Relaxed structures: I-42d SiO2(001) on Fd-3m Lu2Ti2O7(100)

2 cells of SiO2(001) on 1 of Lu2Ti2O7(100), with [110] along [011]; the film is strained by +1.7% and +1.7% in the plane and −1.0% along its normal. The learned potential PET-MAD placed the film on the substrate, for up to three pairs of terminations. DFT then relaxed up to 6 Å on each side of the interface, with the rest of the substrate held and the rest of the film rigid, and the same atoms of each slab alone.

The interface (16 Lu, 96 O, 20 Si and 16 Ti atoms), relaxed in r2SCAN+rVV10:
148
Lattice="7.0265 0 0 0 7.0265 0 0 0 53.76" pbc="T T F"
O 5.327 2.233 6.835
Ti 5.226 3.566 8.022
Lu 5.542 0.495 8.145
O 6.203 5.16 8.453
O 3.625 4.047 8.693
O 3.726 0.233 9.069
O 1.24 2.646 9.126
O 5.452 2.341 9.349
O 0.018 0.213 9.634
Lu 3.162 2.167 9.917
Ti 6.925 5.449 10.243
Ti 0.147 2.038 10.373
Lu 3.471 5.583 10.366
O 1.487 5.775 11.23
O 7.019 3.738 11.299
O 5.481 5.717 11.275
O 1.588 1.591 11.523
O 3.498 3.651 11.506
O 5.718 1.524 11.699
O 3.51 6.974 12.181
Ti 1.77 0.03 12.785
Ti 5.303 0.12 12.783
Lu 1.813 3.494 12.849
Lu 5.262 3.48 12.762
O 0 0 13.626
O 2.046 1.467 14.035
O 4.981 1.467 14.035
O 0 3.513 14.035
O 2.046 5.559 14.035
O 4.981 5.559 14.035
O 3.513 3.513 14.444
Lu 0 1.757 15.277
Ti 3.513 1.757 15.277
Lu 0 5.27 15.277
Ti 3.513 5.27 15.277
O 3.513 0 16.11
O 0 0 16.519
O 2.046 2.046 16.519
O 4.981 2.046 16.519
O 2.046 4.981 16.519
O 4.981 4.981 16.519
O 0 3.513 16.929
Lu 1.757 0 17.762
Lu 5.27 0 17.762
Ti 1.757 3.513 17.762
Ti 5.27 3.513 17.762
O 3.513 3.513 18.594
O 3.513 0 19.004
O 1.467 2.046 19.004
O 5.559 2.046 19.004
O 1.467 4.981 19.004
O 5.559 4.981 19.004
O 0 0 19.413
Ti 0 1.757 20.246
Lu 3.513 1.757 20.246
Ti 0 5.27 20.246
Lu 3.513 5.27 20.246
O 0 3.513 21.079
O 1.467 1.467 21.488
O 5.559 1.467 21.488
O 3.513 3.513 21.488
O 1.467 5.559 21.488
O 5.559 5.559 21.488
O 3.513 0 21.897
Ti 5.273 0.002 22.709
Lu 1.757 3.571 22.75
Lu 5.312 3.581 22.684
Ti 1.779 6.902 22.747
O 7.02 0.049 23.369
O 2.071 5.52 23.924
O 7.02 3.471 23.96
O 5.084 5.504 23.968
O 1.971 1.446 24.084
O 5.021 1.374 24.193
O 3.526 3.421 24.252
Lu 7.013 1.541 25.035
Ti 3.402 1.686 25.154
Ti 3.717 5.111 25.229
Lu 6.814 5.078 25.442
O 3.478 6.95 25.832
O 0.289 6.965 26.335
O 4.944 4.66 26.384
O 2.073 4.791 26.427
O 0.069 3.087 26.673
O 2.586 2.089 26.823
Lu 2.047 6.774 27.431
Ti 1.549 3.459 27.507
O 1.028 5.008 28.715
O 2.891 0.619 29.112
O 1.947 2.996 29.81
Si 2.959 1.7 30.249
Si 1.007 4.347 30.187
O 4.468 2.249 30.575
O 6.553 3.914 30.7
O 1.722 5.347 31.217
O 2.313 1.044 31.589
Si 5.472 3.048 31.576
Si 1.971 6.613 32.2
O 6.412 2.122 32.514
O 4.463 3.925 32.491
O 0.606 6.838 33.031
O 3.225 6.187 33.112
Si 0.037 1.193 33.665
Si 3.799 4.789 33.682
O 1.24 1.871 34.508
O 2.589 4.069 34.478
O 5.858 0.757 34.633
O 5.001 5.181 34.671
Si 1.921 2.98 35.487
Si 5.435 6.493 35.487
O 3.151 2.45 36.388
O 0.691 3.507 36.389
O 6.664 5.963 36.388
O 4.204 7.02 36.389
Si 3.678 1.223 37.293
Si 0.165 4.736 37.293
O 2.452 0.699 38.201
O 4.908 1.752 38.195
O 5.965 4.212 38.201
O 1.394 5.265 38.195
Si 5.435 2.98 39.099
Si 1.921 6.493 39.099
O 6.664 2.45 40
O 4.204 3.507 40.001
O 3.151 5.963 40
O 0.691 7.02 40.001
Si 0.165 1.223 40.905
Si 3.678 4.736 40.905
O 1.382 1.794 41.8
O 4.895 5.307 41.8
O 6.02 0.686 41.865
O 2.507 4.199 41.865
Si 1.772 3.056 42.724
Si 5.285 6.569 42.724
O 3.972 0.225 43.357
O 0.459 3.738 43.357
O 2.731 2.506 43.901
O 6.245 6.019 43.901
Si 3.326 1.144 44.518
Si 6.839 4.657 44.518
O 2.159 0.245 45.198
O 5.673 3.759 45.198
O 4.436 1.524 45.624
O 0.923 5.037 45.624
Si 5.729 2.372 46.021
Si 2.216 5.886 46.021
O 6.877 1.888 46.877
O 3.364 5.402 46.877

The strained slab of I-42d SiO2(001) alone (40 O and 20 Si atoms), relaxed in r2SCAN+rVV10:
60
Lattice="7.0265 0 0 0 7.0265 0 0 0 32" pbc="T T F"
O 3.264 1.964 7.244
Si 2.88 1.384 8.589
O 6.128 3.301 8.802
O 2.235 6.9 8.847
O 1.693 2.272 9.445
Si 0.518 3.283 9.606
O 4.195 1.445 9.721
Si 5.086 2.729 9.924
O 1.022 4.746 9.969
Si 1.712 6.206 10.174
O 4.283 3.852 10.732
O 6.558 2.478 10.944
O 0.557 0.022 10.951
O 2.969 6.082 11.196
Si 0.126 1.218 11.898
Si 3.687 4.823 11.865
O 5.934 0.75 12.834
O 1.346 1.798 12.765
O 2.539 4.126 12.764
O 4.933 5.282 12.787
Si 1.929 2.984 13.703
Si 5.442 6.497 13.703
O 3.158 2.454 14.604
O 0.698 3.511 14.605
O 6.671 5.967 14.604
O 4.211 7.024 14.605
Si 3.685 1.227 15.509
Si 0.172 4.74 15.509
O 2.459 0.703 16.418
O 4.915 1.756 16.411
O 5.972 4.216 16.418
O 1.401 5.269 16.411
Si 5.442 2.984 17.315
Si 1.929 6.497 17.315
O 6.671 2.454 18.217
O 4.211 3.511 18.218
O 3.158 5.967 18.217
O 0.698 7.024 18.218
Si 0.172 1.227 19.122
Si 3.685 4.74 19.122
O 1.389 1.798 20.016
O 4.902 5.311 20.016
O 6.028 0.69 20.082
O 2.514 4.204 20.082
Si 1.779 3.06 20.941
Si 5.292 6.573 20.941
O 3.979 0.229 21.574
O 0.466 3.742 21.574
O 2.739 2.51 22.118
O 6.252 6.023 22.118
Si 3.333 1.148 22.734
Si 6.846 4.661 22.734
O 2.167 0.249 23.414
O 5.68 3.763 23.414
O 4.444 1.528 23.841
O 0.93 5.041 23.841
Si 5.737 2.376 24.237
Si 2.223 5.89 24.237
O 6.884 1.892 25.094
O 3.371 5.405 25.094

The interface (16 Lu, 96 O, 20 Si and 16 Ti atoms), relaxed in r2SCAN+rVV10:
148
Lattice="7.0265 0 0 0 7.0265 0 0 0 53.76" pbc="T T F"
O 4.75 1.929 6.906
O 4.758 5.097 6.908
Lu 5.204 0.005 7.843
Ti 4.697 3.513 7.792
O 3.217 3.514 8.99
O 3.661 0.001 9.2
O 5.637 2.237 9.185
O 5.636 4.782 9.188
O 6.994 7.024 9.534
Lu 3.578 1.779 10.328
Lu 3.577 5.252 10.328
Ti 6.825 1.707 10.412
Ti 6.823 5.31 10.414
O 0.046 3.511 11.216
O 1.541 1.456 11.389
O 1.54 5.573 11.389
O 5.525 1.45 11.636
O 5.524 5.577 11.636
O 3.549 3.514 11.677
O 3.53 0 12.173
Ti 1.794 7.024 12.738
Lu 1.743 3.51 12.78
Lu 5.252 3.514 12.886
Ti 5.277 0 12.969
O 0 0 13.677
O 2.046 1.467 14.086
O 4.981 1.467 14.086
O 0 3.513 14.086
O 2.046 5.559 14.086
O 4.981 5.559 14.086
O 3.513 3.513 14.496
Lu 0 1.757 15.329
Ti 3.513 1.757 15.329
Lu 0 5.27 15.329
Ti 3.513 5.27 15.329
O 3.513 0 16.162
O 0 0 16.571
O 2.046 2.046 16.571
O 4.981 2.046 16.571
O 2.046 4.981 16.571
O 4.981 4.981 16.571
O 0 3.513 16.98
Lu 1.757 0 17.813
Lu 5.27 0 17.813
Ti 1.757 3.513 17.813
Ti 5.27 3.513 17.813
O 3.513 3.513 18.646
O 3.513 0 19.055
O 1.467 2.046 19.055
O 5.559 2.046 19.055
O 1.467 4.981 19.055
O 5.559 4.981 19.055
O 0 0 19.464
Ti 0 1.757 20.297
Lu 3.513 1.757 20.297
Ti 0 5.27 20.297
Lu 3.513 5.27 20.297
O 0 3.513 21.13
O 1.467 1.467 21.539
O 5.559 1.467 21.539
O 3.513 3.513 21.539
O 1.467 5.559 21.539
O 5.559 5.559 21.539
O 3.513 0 21.948
Lu 1.736 3.526 22.727
Ti 1.756 7.026 22.67
Lu 5.262 3.516 22.835
Ti 5.285 7.022 22.869
O 0.011 0.016 23.432
O 0.038 3.531 23.903
O 1.992 1.498 23.968
O 1.966 5.554 24.02
O 5.066 1.5 24.19
O 5.072 5.565 24.221
O 3.542 3.536 24.342
Lu 0.072 1.741 25.197
Ti 3.328 1.758 25.168
Lu 0.059 5.303 25.233
Ti 3.315 5.3 25.226
O 3.453 0.033 25.877
O 0.291 0.019 26.298
O 2.152 2.22 26.465
O 6.753 3.503 26.514
O 2.261 4.81 26.577
Ti 1.119 3.47 27.714
Lu 1.91 0.201 27.758
O 1.024 2.017 28.65
O 0.853 5.177 28.661
O 3.69 0.341 28.783
O 5.908 6.437 29.917
Si 4.621 0.415 30.07
Si 0.12 5.428 30.108
O 5.077 1.962 30.396
O 6.781 3.976 30.721
O 1.248 6.218 30.947
O 3.819 6.897 31.379
Si 5.859 2.872 31.489
Si 2.421 6.459 32.025
O 6.671 1.802 32.391
O 4.924 3.791 32.438
O 2.648 5.072 32.819
O 1.933 0.61 33.005
Si 3.968 4.474 33.538
Si 0.535 1.175 33.579
O 4.627 5.682 34.393
O 6.85 6.998 34.39
O 3.489 3.288 34.51
O 0.914 2.393 34.556
Si 2.22 2.838 35.377
Si 5.734 6.352 35.377
O 5.203 0.555 36.278
O 2.747 1.607 36.279
O 1.69 4.068 36.278
O 6.26 5.121 36.279
Si 3.977 1.082 37.183
Si 0.463 4.595 37.183
O 4.505 2.311 38.085
O 6.965 3.369 38.092
O 0.992 5.824 38.085
O 3.452 6.882 38.092
Si 5.734 2.838 38.989
Si 2.22 6.352 38.989
O 1.69 0.555 39.891
O 6.26 1.607 39.891
O 5.203 4.068 39.891
O 2.747 5.121 39.891
Si 0.463 1.082 40.796
Si 3.977 4.595 40.796
O 1.034 2.299 41.69
O 4.547 5.812 41.69
O 3.44 3.424 41.756
O 6.953 6.937 41.756
Si 2.296 2.689 42.614
Si 5.809 6.202 42.614
O 2.978 1.376 43.248
O 6.491 4.889 43.248
O 5.259 0.135 43.792
O 1.746 3.648 43.792
Si 3.897 0.729 44.408
Si 0.384 4.243 44.408
O 6.512 3.076 45.088
O 2.999 6.59 45.088
O 4.278 1.84 45.515
O 0.764 5.354 45.515
Si 5.126 3.133 45.911
Si 1.613 6.646 45.911
O 1.129 0.767 46.767
O 4.642 4.281 46.767
